Relaxed structures: P63mc ZnS(0001)B [4H polytype] on P41212 TeO2(110)

8 cells of ZnS(0001)B on 2 of TeO2(110), with [11-20] along [001]; the film is strained by +2.7% and +0.1% in the plane and −0.8% along its normal. The learned potential PET-MAD placed the film on the substrate, for up to three pairs of terminations. DFT then relaxed up to 6 Å on each side of the interface, with the rest of the substrate held and the rest of the film rigid, and the same atoms of each slab alone.

The interface (96 O, 64 S, 48 Te and 64 Zn atoms), relaxed in r2SCAN+rVV10:
272
Lattice="0 7.6001 0 -13.5083 0 0 0 0 60.48" pbc="T T F"
O -8.369 2.938 6.904
O -1.615 2.938 6.904
Te -9.871 2.231 7.601
Te -3.117 2.231 7.601
Te -7.262 7.58 7.709
Te -0.508 7.58 7.709
O -9.163 0.399 7.907
O -2.409 0.399 7.907
O -13.187 1.213 8.827
O -6.433 1.213 8.827
O -7.305 6.059 8.776
O -0.55 6.059 8.776
O -9.71 2.478 9.509
O -2.956 2.478 9.509
O -10.588 5.314 9.613
O -3.834 5.314 9.613
O -12.237 3.252 10.382
O -5.483 3.252 10.382
O -8.152 4.215 10.635
O -1.398 4.215 10.635
Te -10.238 3.938 10.76
Te -3.483 3.938 10.76
Te -13.419 1.886 10.9
Te -6.665 1.886 10.9
Te -6.966 5.653 10.857
Te -0.212 5.653 10.857
Te -10.203 7.555 11.03
Te -3.449 7.555 11.03
O -12.25 0.441 11.331
O -5.496 0.441 11.331
O -8.158 7.076 11.259
O -1.403 7.076 11.259
O -9.763 1.356 12.249
O -3.009 1.356 12.249
O -10.59 6.146 12.248
O -3.836 6.146 12.248
O -13.097 2.395 12.915
O -6.343 2.395 12.915
O -7.132 5.246 12.957
O -0.378 5.246 12.957
O -8.795 3.311 13.871
O -2.041 3.311 13.871
O -11.467 4.289 13.871
O -4.713 4.289 13.871
Te -6.754 3.8 14.124
Te 0 3.8 14.124
Te -9.977 1.9 14.278
Te -3.223 1.9 14.278
Te -10.286 5.7 14.278
Te -3.531 5.7 14.278
Te -6.754 0 14.433
Te 0 0 14.433
O -8.795 0.489 14.686
O -2.041 0.489 14.686
O -11.467 7.111 14.686
O -4.713 7.111 14.686
O -13.101 1.411 15.614
O -6.347 1.411 15.614
O -7.161 6.189 15.614
O -0.407 6.189 15.614
O -9.724 2.389 16.32
O -2.97 2.389 16.32
O -10.539 5.211 16.32
O -3.784 5.211 16.32
O -12.172 3.311 17.248
O -5.418 3.311 17.248
O -8.09 4.289 17.248
O -1.336 4.289 17.248
Te -10.131 3.8 17.501
Te -3.377 3.8 17.501
Te -13.354 1.9 17.656
Te -6.6 1.9 17.656
Te -6.909 5.7 17.656
Te -0.154 5.7 17.656
Te -10.131 0 17.81
Te -3.377 0 17.81
O -12.172 0.489 18.063
O -5.418 0.489 18.063
O -8.09 7.111 18.063
O -1.336 7.111 18.063
O -9.724 1.411 18.991
O -2.97 1.411 18.991
O -10.539 6.189 18.991
O -3.784 6.189 18.991
O -13.101 2.389 19.697
O -6.347 2.389 19.697
O -7.161 5.211 19.697
O -0.407 5.211 19.697
O -8.795 3.311 20.625
O -2.041 3.311 20.625
O -11.467 4.289 20.625
O -4.713 4.289 20.625
Te -6.754 3.8 20.878
Te 0 3.8 20.878
Te -9.977 1.9 21.033
Te -3.223 1.9 21.033
Te -10.286 5.7 21.033
Te -3.531 5.7 21.033
Te -6.754 0 21.187
Te 0 0 21.187
O -8.795 0.489 21.44
O -2.041 0.489 21.44
O -11.467 7.111 21.44
O -4.713 7.111 21.44
O -6.344 1.433 22.343
O -13.13 1.375 22.441
O -0.393 6.164 22.351
O -7.139 6.232 22.458
O -10.553 5.23 23.034
O -2.992 2.29 23.072
O -9.776 2.363 23.052
O -3.867 5.166 23.059
O -1.367 4.264 23.702
O -8.109 4.254 23.797
O -12.158 3.331 23.947
O -5.391 3.257 24.08
Te -3.359 3.742 24.189
Te -10.092 3.818 24.231
Te -0.232 5.652 24.317
Te -6.537 1.794 24.431
Te -6.957 5.639 24.394
Te -13.292 1.915 24.451
O -5.318 0.382 24.698
O -1.304 7.153 24.761
Te -10.024 0.321 24.922
O -12.067 0.555 24.887
O -8.034 7.042 25.007
Te -3.319 7.551 25.243
O -9.519 1.948 25.589
O -2.911 1.604 25.826
O -0.974 4.848 26.198
O -7.643 4.662 26.383
O -6.253 2.146 26.48
O -12.777 2.589 26.477
O -10.184 7.352 26.808
O -4.982 4.684 26.889
O -12.01 5.405 26.997
O -3.322 6.778 27.175
Te -6.567 3.664 27.5
Te -13.354 4.032 27.47
Te -3.305 4.996 27.795
Te -10.307 5.778 27.842
O -10.886 6.785 29.382
S -4.692 0.459 29.552
S -8.236 1.881 29.61
S -1.485 2.322 29.649
O -4.096 4.905 29.553
S -7.867 5.659 29.739
S -1.168 6.121 29.696
S -11.37 3.779 29.775
Zn -5.608 6.102 30.318
Zn -2.531 0.372 30.395
Zn -12.427 5.821 30.388
Zn -9.166 7.505 30.355
Zn -6.237 1.613 30.638
Zn -9.074 3.795 30.564
Zn -2.328 4.294 30.593
Zn -13.013 2.491 30.66
S -9.273 0.146 32.716
S -12.6 5.918 32.729
S -5.83 5.93 32.704
S -2.5 0.244 32.768
S -5.905 2.12 32.839
S -12.645 2.091 32.856
S -9.239 3.976 32.861
S -2.514 4.064 32.852
Zn -11.45 0.169 33.541
Zn -4.708 0.209 33.535
Zn -8.147 2.046 33.546
Zn -11.473 4.024 33.538
Zn -4.756 4.057 33.536
Zn -8.061 5.892 33.509
Zn -1.333 5.978 33.527
Zn -1.396 2.121 33.551
S -11.467 0.211 35.863
S -4.713 0.211 35.863
S -8.09 2.111 35.863
S -1.336 2.111 35.863
S -11.467 4.011 35.863
S -4.713 4.011 35.863
S -8.09 5.912 35.863
S -1.336 5.912 35.863
Zn -6.944 0.211 36.615
Zn -0.19 0.211 36.615
Zn -10.321 2.111 36.615
Zn -3.567 2.111 36.615
Zn -6.944 4.011 36.615
Zn -0.19 4.011 36.615
Zn -10.321 5.912 36.615
Zn -3.567 5.912 36.615
S -6.931 0.211 38.949
S -0.177 0.211 38.949
S -10.309 2.111 38.949
S -3.554 2.111 38.949
S -6.931 4.011 38.949
S -0.177 4.011 38.949
S -10.309 5.911 38.949
S -3.554 5.911 38.949
Zn -11.456 0.211 39.696
Zn -4.701 0.211 39.696
Zn -8.079 2.111 39.696
Zn -1.324 2.111 39.696
Zn -11.456 4.011 39.696
Zn -4.701 4.011 39.696
Zn -8.079 5.911 39.696
Zn -1.324 5.911 39.696
S -11.456 0.213 42.024
S -4.702 0.213 42.024
S -8.079 2.113 42.024
S -1.325 2.113 42.024
S -11.456 4.013 42.024
S -4.702 4.013 42.024
S -8.079 5.913 42.024
S -1.325 5.913 42.024
Zn -9.225 0.213 42.773
Zn -2.47 0.213 42.773
Zn -12.601 2.114 42.773
Zn -5.847 2.114 42.773
Zn -9.225 4.013 42.773
Zn -2.47 4.013 42.773
Zn -12.601 5.913 42.773
Zn -5.847 5.913 42.773
S -9.238 0.213 45.109
S -2.484 0.213 45.109
S -12.615 2.113 45.109
S -5.861 2.113 45.109
S -9.238 4.013 45.109
S -2.484 4.013 45.109
S -12.615 5.913 45.109
S -5.861 5.913 45.109
Zn -11.467 0.213 45.856
Zn -4.713 0.213 45.856
Zn -8.09 2.113 45.856
Zn -1.336 2.113 45.856
Zn -11.467 4.013 45.856
Zn -4.713 4.013 45.856
Zn -8.09 5.913 45.856
Zn -1.336 5.913 45.856
S -8.077 2.11 48.136
S -1.323 5.91 48.136
S -11.425 0.151 48.197
S -4.669 0.272 48.199
S -1.397 2.111 48.203
S -4.671 3.951 48.197
S -11.423 4.072 48.199
S -8.151 5.911 48.203
Zn -6.916 0.178 48.825
Zn -0.163 0.242 48.822
Zn -10.34 2.11 48.818
Zn -6.917 4.042 48.822
Zn -0.162 3.978 48.825
Zn -3.586 5.91 48.818
Zn -3.563 2.112 49.296
Zn -10.317 5.912 49.296
S -6.91 0.234 51.14
S -0.157 0.186 51.138
S -10.276 2.106 51.131
S -6.911 3.986 51.138
S -0.155 4.034 51.14
S -3.522 5.906 51.131
Zn -8.074 2.11 51.294
Zn -1.32 5.91 51.294
S -3.537 2.109 51.717
S -10.291 5.91 51.717
Zn -11.557 0.434 52.205
Zn -0.95 2.111 52.194
Zn -11.55 3.789 52.189
Zn -4.803 4.234 52.205
Zn -7.704 5.911 52.194
Zn -4.796 7.589 52.189
S -12.516 2.113 53.617
S -5.761 5.913 53.617

The strained slab of P63mc ZnS(0001)B [4H polytype] alone (64 S and 64 Zn atoms), relaxed in r2SCAN+rVV10:
128
Lattice="0 7.6001 0 -13.5083 0 0 0 0 38.4" pbc="T T F"
S -4.656 0.234 7.197
S -1.334 2.087 7.182
S -8.088 2.182 7.181
S -11.41 4.035 7.197
S -8.088 5.886 7.181
S -1.334 5.982 7.181
Zn -8.711 0.234 8.105
Zn -2.463 0.235 8.064
Zn -6.08 1.73 8.095
Zn -12.834 2.538 8.095
Zn -9.216 4.034 8.064
Zn -1.957 4.035 8.105
Zn -12.835 5.53 8.095
Zn -6.08 6.338 8.095
S -9.24 0.23 10.366
S -2.486 0.23 10.413
S -12.613 2.125 10.373
S -5.859 2.135 10.374
S -9.24 4.03 10.413
S -2.486 4.03 10.366
S -12.613 5.936 10.374
S -5.859 5.924 10.373
Zn -11.465 0.23 11.12
Zn -4.701 0.229 11.13
Zn -8.1 2.144 11.131
Zn -1.345 2.116 11.131
Zn -11.455 4.03 11.13
Zn -4.711 4.03 11.12
Zn -8.099 5.916 11.131
Zn -1.346 5.944 11.131
S -11.45 0.223 13.456
S -4.696 0.223 13.456
S -8.073 2.123 13.456
S -1.319 2.123 13.456
S -11.45 4.023 13.456
S -4.696 4.023 13.456
S -8.073 5.923 13.456
S -1.319 5.923 13.456
Zn -6.927 0.223 14.208
Zn -0.173 0.223 14.208
Zn -10.304 2.123 14.208
Zn -3.55 2.123 14.208
Zn -6.927 4.023 14.208
Zn -0.173 4.023 14.208
Zn -10.304 5.923 14.208
Zn -3.55 5.923 14.208
S -6.915 0.223 16.543
S -0.16 0.223 16.543
S -10.292 2.123 16.543
S -3.537 2.123 16.543
S -6.915 4.023 16.543
S -0.16 4.023 16.543
S -10.292 5.923 16.543
S -3.537 5.923 16.543
Zn -11.439 0.222 17.289
Zn -4.684 0.222 17.289
Zn -8.062 2.123 17.289
Zn -1.308 2.123 17.289
Zn -11.439 4.023 17.289
Zn -4.684 4.023 17.289
Zn -8.062 5.923 17.289
Zn -1.308 5.923 17.289
S -11.44 0.225 19.617
S -4.685 0.225 19.617
S -8.062 2.125 19.617
S -1.308 2.125 19.617
S -11.44 4.025 19.617
S -4.685 4.025 19.617
S -8.062 5.925 19.617
S -1.308 5.925 19.617
Zn -9.208 0.225 20.366
Zn -2.454 0.225 20.366
Zn -12.585 2.125 20.366
Zn -5.831 2.125 20.366
Zn -9.208 4.025 20.366
Zn -2.454 4.025 20.366
Zn -12.585 5.925 20.366
Zn -5.831 5.925 20.366
S -9.221 0.224 22.703
S -2.467 0.224 22.703
S -12.598 2.124 22.703
S -5.844 2.124 22.703
S -9.221 4.024 22.703
S -2.467 4.024 22.703
S -12.598 5.925 22.703
S -5.844 5.925 22.703
Zn -11.45 0.225 23.449
Zn -4.696 0.225 23.449
Zn -8.073 2.125 23.449
Zn -1.319 2.125 23.449
Zn -11.45 4.025 23.449
Zn -4.696 4.025 23.449
Zn -8.073 5.925 23.449
Zn -1.319 5.925 23.449
S -8.06 2.122 25.73
S -1.306 5.922 25.73
S -11.408 0.163 25.791
S -4.652 0.283 25.792
S -1.38 2.122 25.797
S -4.654 3.963 25.791
S -11.406 4.083 25.792
S -8.134 5.923 25.797
Zn -6.899 0.19 26.418
Zn -0.146 0.253 26.415
Zn -10.323 2.122 26.411
Zn -0.145 3.989 26.418
Zn -6.9 4.053 26.415
Zn -3.569 5.922 26.411
Zn -3.546 2.124 26.89
Zn -10.3 5.924 26.89
S -6.893 0.245 28.733
S -0.14 0.198 28.731
S -10.259 2.117 28.724
S -6.894 3.998 28.731
S -0.139 4.045 28.733
S -3.505 5.917 28.724
Zn -8.057 2.121 28.887
Zn -1.303 5.921 28.887
S -3.52 2.121 29.31
S -10.274 5.921 29.31
Zn -4.779 0 29.783
Zn -11.54 0.445 29.798
Zn -0.933 2.123 29.788
Zn -11.533 3.8 29.783
Zn -4.786 4.245 29.798
Zn -7.687 5.923 29.788
S -12.499 2.125 31.211
S -5.745 5.925 31.211

The interface (96 O, 64 S, 48 Te and 64 Zn atoms), relaxed in r2SCAN+rVV10:
272
Lattice="0 7.6001 0 -13.5083 0 0 0 0 60.48" pbc="T T F"
O -8.369 2.938 6.915
O -1.615 2.938 6.915
Te -9.871 2.231 7.611
Te -3.117 2.231 7.611
Te -7.262 7.58 7.72
Te -0.508 7.58 7.72
O -9.163 0.399 7.917
O -2.409 0.399 7.917
O -13.187 1.213 8.837
O -6.433 1.213 8.837
O -7.305 6.059 8.787
O -0.55 6.059 8.787
O -9.71 2.478 9.519
O -2.956 2.478 9.519
O -10.588 5.314 9.623
O -3.834 5.314 9.623
O -12.237 3.252 10.392
O -5.483 3.252 10.392
O -8.152 4.215 10.645
O -1.398 4.215 10.645
Te -10.238 3.938 10.771
Te -3.483 3.938 10.771
Te -13.419 1.886 10.91
Te -6.665 1.886 10.91
Te -6.966 5.653 10.868
Te -0.212 5.653 10.868
Te -10.203 7.555 11.04
Te -3.449 7.555 11.04
O -12.25 0.441 11.341
O -5.496 0.441 11.341
O -8.158 7.076 11.269
O -1.403 7.076 11.269
O -9.763 1.356 12.26
O -3.009 1.356 12.26
O -10.59 6.146 12.258
O -3.836 6.146 12.258
O -13.097 2.395 12.925
O -6.343 2.395 12.925
O -7.132 5.246 12.968
O -0.378 5.246 12.968
O -8.795 3.311 13.882
O -2.041 3.311 13.882
O -11.467 4.289 13.882
O -4.713 4.289 13.882
Te -6.754 3.8 14.134
Te 0 3.8 14.134
Te -9.977 1.9 14.289
Te -3.223 1.9 14.289
Te -10.286 5.7 14.289
Te -3.531 5.7 14.289
Te -6.754 0 14.443
Te 0 0 14.443
O -8.795 0.489 14.696
O -2.041 0.489 14.696
O -11.467 7.111 14.696
O -4.713 7.111 14.696
O -13.101 1.411 15.625
O -6.347 1.411 15.625
O -7.161 6.189 15.625
O -0.407 6.189 15.625
O -9.724 2.389 16.33
O -2.97 2.389 16.33
O -10.539 5.211 16.33
O -3.784 5.211 16.33
O -12.172 3.311 17.259
O -5.418 3.311 17.259
O -8.09 4.289 17.259
O -1.336 4.289 17.259
Te -10.131 3.8 17.512
Te -3.377 3.8 17.512
Te -13.354 1.9 17.666
Te -6.6 1.9 17.666
Te -6.909 5.7 17.666
Te -0.154 5.7 17.666
Te -10.131 0 17.82
Te -3.377 0 17.82
O -12.172 0.489 18.073
O -5.418 0.489 18.073
O -8.09 7.111 18.073
O -1.336 7.111 18.073
O -9.724 1.411 19.002
O -2.97 1.411 19.002
O -10.539 6.189 19.002
O -3.784 6.189 19.002
O -13.101 2.389 19.707
O -6.347 2.389 19.707
O -7.161 5.211 19.707
O -0.407 5.211 19.707
O -8.795 3.311 20.636
O -2.041 3.311 20.636
O -11.467 4.289 20.636
O -4.713 4.289 20.636
Te -6.754 3.8 20.889
Te 0 3.8 20.889
Te -9.977 1.9 21.043
Te -3.223 1.9 21.043
Te -10.286 5.7 21.043
Te -3.531 5.7 21.043
Te -6.754 0 21.197
Te 0 0 21.197
O -8.795 0.489 21.45
O -2.041 0.489 21.45
O -11.467 7.111 21.45
O -4.713 7.111 21.45
O -13.098 1.428 22.36
O -7.148 6.161 22.356
O -6.375 1.371 22.457
O -0.383 6.225 22.461
O -3.798 5.235 23.043
O -9.751 2.295 23.084
O -3.022 2.368 23.062
O -10.622 5.17 23.067
O -8.123 4.27 23.719
O -1.357 4.258 23.814
O -5.404 3.334 23.948
O -12.15 3.265 24.09
Te -10.116 3.749 24.203
Te -3.346 3.822 24.243
Te -6.993 5.668 24.327
Te -13.306 1.811 24.444
Te -0.212 5.651 24.402
Te -6.545 1.928 24.46
O -12.085 0.403 24.737
O -8.054 7.177 24.757
Te -3.279 0.336 24.928
O -5.32 0.576 24.921
O -1.287 7.067 24.991
Te -10.081 7.591 25.223
O -2.769 1.963 25.595
O -9.665 1.639 25.821
O -7.752 4.893 26.21
O -0.911 4.705 26.399
O -13.044 2.18 26.496
O -6.043 2.634 26.487
O -3.419 7.371 26.814
O -11.753 4.706 26.885
O -5.277 5.448 27.005
O -10.123 6.826 27.15
Te -13.342 3.702 27.512
Te -6.621 4.076 27.48
Te -10.087 5.052 27.793
Te -3.574 5.808 27.859
O -4.157 6.837 29.383
O -10.881 4.978 29.549
S -11.48 0.526 29.552
S -1.518 1.95 29.618
S -8.281 2.395 29.66
S -1.142 5.726 29.748
S -7.951 6.195 29.697
S -4.65 3.845 29.803
Zn -12.395 6.172 30.32
Zn -9.32 0.439 30.392
Zn -5.707 5.892 30.394
Zn -2.446 7.569 30.355
Zn -13.023 1.685 30.635
Zn -2.348 3.865 30.572
Zn -9.112 4.378 30.598
Zn -6.303 2.558 30.669
S -2.548 0.223 32.714
S -12.608 5.992 32.707
S -5.865 6.009 32.734
S -9.279 0.318 32.762
S -12.674 2.205 32.826
S -5.906 2.162 32.854
S -9.297 4.142 32.853
S -2.508 4.051 32.863
Zn -0.308 0.247 33.53
Zn -7.086 0.256 33.539
Zn -3.629 2.133 33.533
Zn -10.418 2.187 33.529
Zn -0.273 4.137 33.539
Zn -3.663 5.961 33.55
Zn -7.038 4.128 33.551
Zn -10.438 6.061 33.555
S -7.068 0.287 35.873
S -0.314 0.287 35.873
S -10.445 2.187 35.873
S -3.691 2.187 35.873
S -7.068 4.087 35.873
S -0.314 4.087 35.873
S -10.445 5.987 35.873
S -3.691 5.987 35.873
Zn -9.298 0.287 36.619
Zn -2.544 0.287 36.619
Zn -12.675 2.187 36.619
Zn -5.921 2.187 36.619
Zn -9.298 4.087 36.619
Zn -2.544 4.087 36.619
Zn -12.675 5.987 36.619
Zn -5.921 5.987 36.619
S -9.297 0.289 38.947
S -2.543 0.289 38.947
S -12.674 2.189 38.947
S -5.92 2.189 38.947
S -9.297 4.089 38.947
S -2.543 4.089 38.947
S -12.674 5.989 38.947
S -5.92 5.989 38.947
Zn -11.529 0.289 39.696
Zn -4.775 0.289 39.696
Zn -8.152 2.189 39.696
Zn -1.398 2.189 39.696
Zn -11.529 4.089 39.696
Zn -4.775 4.089 39.696
Zn -8.152 5.989 39.696
Zn -1.398 5.989 39.696
S -11.515 0.288 42.032
S -4.761 0.288 42.032
S -8.138 2.188 42.032
S -1.384 2.188 42.032
S -11.515 4.088 42.032
S -4.761 4.088 42.032
S -8.138 5.989 42.032
S -1.384 5.989 42.032
Zn -9.286 0.289 42.779
Zn -2.532 0.289 42.779
Zn -12.663 2.189 42.779
Zn -5.909 2.189 42.779
Zn -9.286 4.089 42.779
Zn -2.532 4.089 42.779
Zn -12.663 5.989 42.779
Zn -5.909 5.989 42.779
S -9.286 0.287 45.106
S -2.532 0.287 45.106
S -12.664 2.187 45.106
S -5.909 2.187 45.106
S -9.286 4.087 45.106
S -2.532 4.087 45.106
S -12.664 5.987 45.106
S -5.909 5.987 45.106
Zn -7.055 0.287 45.858
Zn -0.301 0.287 45.858
Zn -10.432 2.187 45.858
Zn -3.678 2.187 45.858
Zn -7.055 4.087 45.858
Zn -0.301 4.087 45.858
Zn -10.432 5.987 45.858
Zn -3.678 5.987 45.858
S -7.043 0.223 48.203
S -0.288 0.347 48.201
S -10.521 2.187 48.203
S -3.698 2.188 48.152
S -0.289 4.023 48.203
S -7.042 4.147 48.201
S -10.452 5.987 48.152
S -3.766 5.987 48.203
Zn -9.3 0.301 48.823
Zn -2.545 0.275 48.82
Zn -5.944 2.186 48.813
Zn -9.299 4.074 48.82
Zn -2.545 4.101 48.823
Zn -12.698 5.986 48.813
Zn -12.685 2.184 49.293
Zn -5.931 5.984 49.293
S -9.289 0.314 51.136
S -2.53 0.261 51.134
S -5.927 2.182 51.125
S -9.284 4.061 51.134
S -2.535 4.114 51.136
S -12.681 5.982 51.125
Zn -8.127 2.185 51.326
Zn -1.373 5.985 51.326
S -12.665 2.183 51.714
S -5.91 5.982 51.714
Zn -11.409 0.073 52.184
Zn -4.641 0.514 52.19
Zn -1.74 2.187 52.195
Zn -4.655 3.873 52.184
Zn -11.395 4.315 52.19
Zn -8.494 5.987 52.195
S -3.685 2.192 53.611
S -10.439 5.992 53.611

The strained slab of P63mc ZnS(0001)B [4H polytype] alone (64 S and 64 Zn atoms), relaxed in r2SCAN+rVV10:
128
Lattice="0 7.6001 0 -13.5083 0 0 0 0 38.4" pbc="T T F"
S -11.457 0.349 7.204
S -8.133 2.204 7.187
S -1.378 2.295 7.188
S -4.704 4.149 7.204
S -1.378 6.003 7.188
S -8.133 6.095 7.188
Zn -9.262 0.35 8.055
Zn -2.002 0.349 8.113
Zn -12.88 1.845 8.103
Zn -6.126 2.653 8.103
Zn -8.757 4.149 8.113
Zn -2.508 4.149 8.055
Zn -6.127 5.645 8.103
Zn -12.88 6.453 8.103
S -9.272 0.348 10.401
S -2.535 0.347 10.367
S -5.885 2.229 10.371
S -12.639 2.266 10.371
S -9.29 4.148 10.367
S -2.518 4.148 10.401
S -12.639 6.029 10.371
S -5.886 6.066 10.371
Zn -7.064 0.348 11.126
Zn -0.284 0.348 11.146
Zn -10.407 2.229 11.126
Zn -3.653 2.266 11.126
Zn -7.038 4.148 11.146
Zn -0.31 4.148 11.126
Zn -3.653 6.029 11.126
Zn -10.407 6.066 11.126
S -7.058 0.346 13.463
S -0.304 0.346 13.463
S -10.435 2.246 13.463
S -3.681 2.246 13.463
S -7.058 4.146 13.463
S -0.304 4.146 13.463
S -10.435 6.046 13.463
S -3.681 6.046 13.463
Zn -9.288 0.346 14.209
Zn -2.534 0.346 14.209
Zn -12.665 2.246 14.209
Zn -5.911 2.246 14.209
Zn -9.288 4.146 14.209
Zn -2.534 4.146 14.209
Zn -12.665 6.046 14.209
Zn -5.911 6.046 14.209
S -9.287 0.348 16.538
S -2.533 0.348 16.538
S -12.664 2.248 16.538
S -5.91 2.248 16.538
S -9.287 4.148 16.538
S -2.533 4.148 16.538
S -12.664 6.048 16.538
S -5.91 6.048 16.538
Zn -11.519 0.348 17.287
Zn -4.765 0.348 17.287
Zn -8.142 2.248 17.287
Zn -1.388 2.248 17.287
Zn -11.519 4.148 17.287
Zn -4.765 4.148 17.287
Zn -8.142 6.048 17.287
Zn -1.388 6.048 17.287
S -11.505 0.347 19.623
S -4.751 0.347 19.623
S -8.128 2.248 19.623
S -1.374 2.248 19.623
S -11.505 4.148 19.623
S -4.751 4.148 19.623
S -8.128 6.048 19.623
S -1.374 6.048 19.623
Zn -9.276 0.348 20.369
Zn -2.522 0.348 20.369
Zn -12.653 2.248 20.369
Zn -5.899 2.248 20.369
Zn -9.276 4.148 20.369
Zn -2.522 4.148 20.369
Zn -12.653 6.048 20.369
Zn -5.899 6.048 20.369
S -9.277 0.346 22.697
S -2.522 0.346 22.697
S -12.654 2.246 22.697
S -5.9 2.246 22.697
S -9.277 4.146 22.697
S -2.522 4.146 22.697
S -12.654 6.046 22.697
S -5.9 6.046 22.697
Zn -7.046 0.346 23.449
Zn -0.291 0.346 23.449
Zn -10.422 2.246 23.449
Zn -3.668 2.246 23.449
Zn -7.046 4.146 23.449
Zn -0.291 4.146 23.449
Zn -10.422 6.046 23.449
Zn -3.668 6.046 23.449
S -3.688 2.247 25.742
S -10.442 6.047 25.742
S -7.033 0.282 25.794
S -0.278 0.406 25.792
S -10.511 2.246 25.793
S -0.279 4.082 25.794
S -7.032 4.206 25.792
S -3.757 6.046 25.793
Zn -2.535 0.334 26.411
Zn -9.29 0.36 26.414
Zn -5.934 2.245 26.404
Zn -9.29 4.134 26.411
Zn -2.535 4.16 26.414
Zn -12.688 6.045 26.404
Zn -12.675 2.243 26.884
Zn -5.921 6.043 26.884
S -2.52 0.32 28.725
S -9.279 0.373 28.727
S -5.918 2.241 28.716
S -9.274 4.12 28.725
S -2.525 4.173 28.727
S -12.672 6.041 28.716
Zn -8.117 2.244 28.917
Zn -1.363 6.044 28.917
S -12.655 2.242 29.305
S -5.901 6.042 29.305
Zn -11.399 0.132 29.774
Zn -4.631 0.574 29.78
Zn -1.73 2.246 29.785
Zn -4.645 3.932 29.774
Zn -11.386 4.374 29.78
Zn -8.484 6.046 29.785
S -3.675 2.251 31.202
S -10.429 6.051 31.202
